Relaxed structures: P-6m2 WN(0001) on P63/mmc MoS2(0001)

9 cells of WN(0001) on 7 of MoS2(0001), with [2-1-10] along [5-4-10]; the film is strained by −1.6% and −1.6% in the plane and +1.3% along its normal. The learned potential PET-MAD placed the film on the substrate, for up to three pairs of terminations. DFT then relaxed up to 6 Å on each side of the interface, with the rest of the substrate held and the rest of the film rigid, and the same atoms of each slab alone.

The interface (28 Mo, 36 N, 56 S and 36 W atoms), relaxed in r2SCAN+rVV10:
156
Lattice="-1.5874 8.2483 0 -6.3495 -5.4989 0 0 0 48" pbc="T T F"
S -6.351 -1.832 7.135
S -3.176 -1.832 7.135
S -4.763 0.918 7.135
S -1.589 0.918 7.135
S -6.351 3.667 7.135
S -3.176 3.667 7.135
S -1.589 6.417 7.135
Mo -6.352 -3.666 8.69
Mo -4.764 -0.916 8.69
Mo -1.59 -0.916 8.69
Mo -6.352 1.833 8.69
Mo -3.177 1.833 8.69
Mo -4.764 4.583 8.69
Mo -1.59 4.583 8.69
S -6.352 -1.831 10.246
S -3.177 -1.831 10.246
S -4.764 0.918 10.246
S -1.589 0.918 10.246
S -6.352 3.668 10.246
S -3.177 3.668 10.246
S -1.589 6.417 10.246
S -6.349 -3.666 13.296
S -4.762 -0.916 13.296
S -1.587 -0.916 13.296
S -6.349 1.833 13.296
S -3.175 1.833 13.296
S -4.762 4.582 13.296
S -1.587 4.582 13.296
Mo -6.349 -1.833 14.851
Mo -3.175 -1.833 14.851
Mo -4.762 0.916 14.851
Mo -1.587 0.916 14.851
Mo -6.349 3.666 14.851
Mo -3.175 3.666 14.851
Mo -1.587 6.415 14.851
S -6.349 -3.666 16.407
S -4.762 -0.916 16.407
S -1.587 -0.916 16.407
S -6.349 1.833 16.407
S -3.175 1.833 16.407
S -4.762 4.582 16.407
S -1.587 4.582 16.407
S -6.349 -1.833 19.497
S -3.175 -1.833 19.497
S -4.762 0.916 19.497
S -1.587 0.916 19.497
S -6.349 3.666 19.497
S -3.175 3.666 19.497
S -1.587 6.415 19.497
Mo -6.349 -3.666 21.053
Mo -4.762 -0.916 21.053
Mo -1.587 -0.916 21.053
Mo -6.349 1.833 21.053
Mo -3.175 1.833 21.053
Mo -4.762 4.582 21.053
Mo -1.587 4.582 21.053
S -6.349 -1.833 22.608
S -3.175 -1.833 22.608
S -4.762 0.916 22.608
S -1.587 0.916 22.608
S -6.349 3.666 22.608
S -3.175 3.666 22.608
S -1.587 6.415 22.608
S -6.332 -3.59 25.639
S -6.312 1.776 25.64
S -3.203 1.843 25.638
S -1.591 4.567 25.64
S -1.689 -0.924 25.65
S -4.77 4.613 25.654
S -4.773 -0.909 25.803
Mo -1.58 0.973 27.134
Mo -6.332 3.632 27.143
Mo -1.645 6.409 27.129
Mo -3.192 3.671 27.182
Mo -3.212 -1.876 27.305
Mo -6.397 -1.796 27.285
Mo -4.716 0.944 27.282
S -6.294 -3.714 28.711
S -1.578 -0.824 28.704
S -6.438 1.797 28.71
S -3.008 1.915 28.847
S -1.754 4.689 28.82
S -4.795 4.385 28.861
S -4.784 -0.886 29.139
W -3.738 -2.162 31.015
W -4.193 0.547 31.039
W -5.935 -3.949 31.069
W -6.303 -1.21 31.078
W -1.542 -0.418 31.057
W -6.786 1.586 31.074
W -2.191 2.383 31.11
W -4.763 3.436 31.102
W -2.532 5.136 31.095
N -4.229 -3.652 32.533
N -4.733 -0.92 32.531
N -2.64 0.885 32.545
N -7.925 2.755 32.542
N -3.683 6.388 32.533
N -7.368 0.009 32.55
N -5.264 1.844 32.562
N -0.548 2.744 32.558
N -3.157 3.666 32.605
W -5.8 -3.953 33.985
W -3.674 -2.166 33.963
W -6.344 -1.231 33.971
W -1.595 -0.329 33.967
W -4.209 0.613 33.977
W -6.844 1.512 33.979
W -2.093 2.415 34.007
W -4.766 3.35 33.998
W -2.625 5.212 33.995
N -6.861 -2.758 35.453
N -4.747 -0.931 35.464
N -7.385 -0.01 35.452
N -2.626 0.897 35.45
N -5.272 1.819 35.461
N -7.922 2.74 35.461
N -3.157 3.66 35.455
N -5.804 4.573 35.456
N -3.692 6.406 35.465
W -5.806 -4.001 36.894
W -3.69 -2.168 36.894
W -6.336 -1.251 36.894
W -1.573 -0.335 36.894
W -4.219 0.582 36.894
W -6.865 1.498 36.894
W -2.103 2.415 36.894
W -4.748 3.331 36.894
W -2.632 5.164 36.894
N -6.864 -2.776 38.285
N -4.747 -0.943 38.285
N -7.393 -0.027 38.285
N -2.631 0.89 38.285
N -5.276 1.806 38.285
N -7.922 2.723 38.285
N -3.16 3.639 38.285
N -5.805 4.555 38.285
N -3.689 6.388 38.285
W -5.806 -3.992 39.813
W -3.69 -2.159 39.813
W -6.335 -1.243 39.813
W -1.573 -0.326 39.813
W -4.219 0.59 39.813
W -6.864 1.506 39.813
W -2.102 2.423 39.813
W -4.748 3.339 39.813
W -2.631 5.172 39.813
N -6.865 -2.769 40.961
N -4.748 -0.936 40.961
N -7.394 -0.02 40.961
N -2.632 0.897 40.961
N -5.278 1.813 40.961
N -7.923 2.73 40.961
N -3.161 3.646 40.961
N -5.807 4.563 40.961
N -3.69 6.396 40.961

The strained slab of P-6m2 WN(0001) alone (36 N and 36 W atoms), relaxed in r2SCAN+rVV10:
72
Lattice="-1.5874 8.2483 0 -6.3495 -5.4989 0 0 0 23.04" pbc="T T F"
W -5.816 -3.94 6.57
W -3.699 -2.107 6.57
W -6.345 -1.191 6.57
W -1.583 -0.274 6.57
W -4.229 0.642 6.57
W -6.874 1.559 6.57
W -2.112 2.475 6.57
W -4.758 3.392 6.57
W -2.641 5.225 6.57
N -6.345 -5.466 8.025
N -4.228 -3.633 8.025
N -6.874 -2.717 8.025
N -2.112 -1.8 8.025
N -4.757 -0.884 8.025
N -7.403 0.033 8.025
N -2.641 0.949 8.025
N -5.286 1.866 8.025
N -3.17 3.699 8.025
W -5.817 -3.943 9.446
W -3.701 -2.11 9.446
W -6.346 -1.193 9.446
W -1.584 -0.277 9.446
W -4.23 0.64 9.446
W -6.875 1.556 9.446
W -2.113 2.473 9.446
W -4.759 3.389 9.446
W -2.642 5.222 9.446
N -4.235 -3.652 10.92
N -2.119 -1.819 10.92
N -4.764 -0.902 10.92
N -0.002 0.014 10.92
N -2.648 0.931 10.92
N -5.293 1.847 10.92
N -0.531 2.764 10.92
N -3.177 3.68 10.92
N -1.06 5.513 10.92
W -5.828 -3.973 12.358
W -3.712 -2.14 12.358
W -6.357 -1.223 12.358
W -1.595 -0.307 12.358
W -4.241 0.609 12.358
W -6.886 1.526 12.358
W -2.124 2.443 12.358
W -4.77 3.359 12.358
W -2.653 5.192 12.358
N -4.24 -3.665 13.75
N -2.123 -1.832 13.75
N -4.769 -0.916 13.75
N -0.007 0.001 13.75
N -2.652 0.917 13.75
N -5.298 1.834 13.75
N -0.536 2.75 13.75
N -3.182 3.667 13.75
N -1.065 5.5 13.75
W -5.828 -3.965 15.277
W -3.711 -2.132 15.277
W -6.357 -1.215 15.277
W -1.595 -0.299 15.277
W -4.24 0.618 15.277
W -6.886 1.534 15.277
W -2.124 2.451 15.277
W -4.769 3.367 15.277
W -2.653 5.2 15.277
N -4.241 -3.658 16.425
N -2.124 -1.825 16.425
N -4.77 -0.908 16.425
N -0.008 0.008 16.425
N -2.654 0.924 16.425
N -5.299 1.841 16.425
N -0.537 2.757 16.425
N -3.183 3.674 16.425
N -1.066 5.507 16.425

The interface (28 Mo, 36 N, 56 S and 36 W atoms), relaxed in r2SCAN+rVV10:
156
Lattice="-1.5874 8.2483 0 -6.3495 -5.4989 0 0 0 48" pbc="T T F"
S -6.351 -1.832 6.926
S -3.176 -1.832 6.926
S -4.763 0.918 6.926
S -1.589 0.918 6.926
S -6.351 3.667 6.926
S -3.176 3.667 6.926
S -1.589 6.417 6.926
Mo -6.352 -3.666 8.482
Mo -4.764 -0.916 8.482
Mo -1.59 -0.916 8.482
Mo -6.352 1.833 8.482
Mo -3.177 1.833 8.482
Mo -4.764 4.583 8.482
Mo -1.59 4.583 8.482
S -6.352 -1.831 10.037
S -3.177 -1.831 10.037
S -4.764 0.918 10.037
S -1.589 0.918 10.037
S -6.352 3.668 10.037
S -3.177 3.668 10.037
S -1.589 6.417 10.037
S -6.349 -3.666 13.087
S -4.762 -0.916 13.087
S -1.587 -0.916 13.087
S -6.349 1.833 13.087
S -3.175 1.833 13.087
S -4.762 4.582 13.087
S -1.587 4.582 13.087
Mo -6.349 -1.833 14.643
Mo -3.175 -1.833 14.643
Mo -4.762 0.916 14.643
Mo -1.587 0.916 14.643
Mo -6.349 3.666 14.643
Mo -3.175 3.666 14.643
Mo -1.587 6.415 14.643
S -6.349 -3.666 16.198
S -4.762 -0.916 16.198
S -1.587 -0.916 16.198
S -6.349 1.833 16.198
S -3.175 1.833 16.198
S -4.762 4.582 16.198
S -1.587 4.582 16.198
S -6.349 -1.833 19.288
S -3.175 -1.833 19.288
S -4.762 0.916 19.288
S -1.587 0.916 19.288
S -6.349 3.666 19.288
S -3.175 3.666 19.288
S -1.587 6.415 19.288
Mo -6.349 -3.666 20.844
Mo -4.762 -0.916 20.844
Mo -1.587 -0.916 20.844
Mo -6.349 1.833 20.844
Mo -3.175 1.833 20.844
Mo -4.762 4.582 20.844
Mo -1.587 4.582 20.844
S -6.349 -1.833 22.399
S -3.175 -1.833 22.399
S -4.762 0.916 22.399
S -1.587 0.916 22.399
S -6.349 3.666 22.399
S -3.175 3.666 22.399
S -1.587 6.415 22.399
S -6.357 -3.662 25.434
S -4.77 -0.911 25.432
S -1.595 -0.909 25.432
S -6.36 1.838 25.433
S -3.185 1.836 25.43
S -4.773 4.589 25.43
S -1.593 4.587 25.43
Mo -6.359 -1.831 26.985
Mo -3.18 -1.828 26.983
Mo -4.773 0.923 26.985
Mo -1.597 0.923 26.987
Mo -6.358 3.671 26.987
Mo -3.185 3.672 26.977
Mo -1.598 6.418 26.984
S -6.356 -3.663 28.537
S -4.767 -0.912 28.524
S -1.594 -0.908 28.535
S -6.366 1.837 28.533
S -3.188 1.849 28.532
S -4.764 4.589 28.535
S -1.601 4.581 28.533
N -4.409 -3.594 31.293
N -2.291 -1.764 31.294
N -4.936 -0.842 31.311
N -0.171 0.07 31.292
N -2.817 0.982 31.301
N -5.459 1.903 31.3
N -0.702 2.825 31.296
N -3.345 3.736 31.287
N -1.226 5.576 31.295
W -5.997 -3.907 32.463
W -3.879 -2.075 32.458
W -6.527 -1.157 32.459
W -1.759 -0.243 32.463
W -4.405 0.677 32.462
W -7.051 1.595 32.46
W -2.291 2.507 32.459
W -4.936 3.428 32.454
W -2.819 5.257 32.45
N -4.404 -3.59 33.974
N -2.288 -1.76 33.974
N -4.933 -0.84 33.983
N -0.17 0.074 33.974
N -2.816 0.99 33.978
N -5.46 1.909 33.978
N -0.701 2.825 33.976
N -3.345 3.741 33.971
N -1.229 5.574 33.975
W -5.991 -3.896 35.371
W -3.874 -2.061 35.373
W -6.52 -1.145 35.374
W -1.758 -0.23 35.372
W -4.403 0.689 35.375
W -7.048 1.603 35.372
W -2.288 2.521 35.371
W -4.932 3.438 35.371
W -2.816 5.269 35.37
N -4.4 -3.579 36.816
N -2.284 -1.746 36.816
N -4.929 -0.829 36.816
N -0.167 0.087 36.816
N -2.813 1.004 36.816
N -5.458 1.92 36.816
N -0.696 2.837 36.816
N -3.342 3.753 36.816
N -1.225 5.586 36.816
W -5.987 -3.879 38.278
W -3.871 -2.046 38.278
W -6.516 -1.129 38.278
W -1.754 -0.213 38.278
W -4.4 0.704 38.278
W -7.045 1.62 38.278
W -2.283 2.537 38.278
W -4.929 3.453 38.278
W -2.812 5.286 38.278
N -4.398 -3.572 39.676
N -2.281 -1.739 39.676
N -4.927 -0.822 39.676
N -0.165 0.094 39.676
N -2.811 1.011 39.676
N -5.456 1.927 39.676
N -0.694 2.844 39.676
N -3.34 3.76 39.676
N -1.223 5.593 39.676
W -5.988 -3.875 41.113
W -3.872 -2.042 41.113
W -6.517 -1.126 41.113
W -1.755 -0.209 41.113
W -4.401 0.707 41.113
W -7.046 1.624 41.113
W -2.284 2.54 41.113
W -4.93 3.457 41.113
W -2.813 5.29 41.113

The strained slab of P-6m2 WN(0001) alone (36 N and 36 W atoms), relaxed in r2SCAN+rVV10:
72
Lattice="-1.5874 8.2483 0 -6.3495 -5.4989 0 0 0 23.04" pbc="T T F"
N -4.419 -3.612 6.618
N -2.302 -1.779 6.618
N -4.948 -0.863 6.618
N -0.186 0.054 6.618
N -2.831 0.97 6.618
N -5.477 1.887 6.618
N -0.715 2.803 6.618
N -3.361 3.72 6.618
N -1.244 5.553 6.618
W -6.006 -3.921 7.765
W -3.89 -2.088 7.765
W -6.535 -1.172 7.766
W -1.773 -0.255 7.765
W -4.419 0.661 7.765
W -7.064 1.578 7.765
W -2.302 2.494 7.765
W -4.948 3.411 7.765
W -2.831 5.244 7.765
N -4.415 -3.605 9.29
N -2.299 -1.772 9.29
N -4.944 -0.855 9.29
N -0.182 0.061 9.29
N -2.828 0.977 9.29
N -5.473 1.894 9.29
N -0.711 2.81 9.29
N -3.357 3.727 9.29
N -1.24 5.56 9.29
W -6.003 -3.91 10.684
W -3.886 -2.076 10.684
W -6.532 -1.16 10.684
W -1.77 -0.244 10.684
W -4.415 0.673 10.684
W -7.061 1.589 10.684
W -2.299 2.506 10.684
W -4.944 3.422 10.684
W -2.828 5.255 10.684
N -4.413 -3.593 12.128
N -2.296 -1.76 12.128
N -4.942 -0.843 12.128
N -0.18 0.073 12.128
N -2.825 0.989 12.128
N -5.471 1.906 12.128
N -0.709 2.822 12.128
N -3.354 3.739 12.128
N -1.238 5.572 12.128
W -6 -3.893 13.591
W -3.883 -2.06 13.591
W -6.529 -1.144 13.591
W -1.767 -0.227 13.591
W -4.412 0.689 13.591
W -7.058 1.606 13.591
W -2.296 2.522 13.591
W -4.941 3.439 13.591
W -2.825 5.272 13.591
N -4.411 -3.586 14.989
N -2.294 -1.753 14.989
N -4.94 -0.837 14.989
N -0.178 0.08 14.989
N -2.823 0.996 14.989
N -5.469 1.913 14.989
N -0.707 2.829 14.989
N -3.352 3.746 14.989
N -1.236 5.578 14.989
W -6.001 -3.889 16.425
W -3.884 -2.057 16.425
W -6.53 -1.14 16.425
W -1.768 -0.224 16.425
W -4.413 0.693 16.425
W -7.059 1.609 16.425
W -2.297 2.526 16.425
W -4.942 3.442 16.425
W -2.826 5.275 16.425
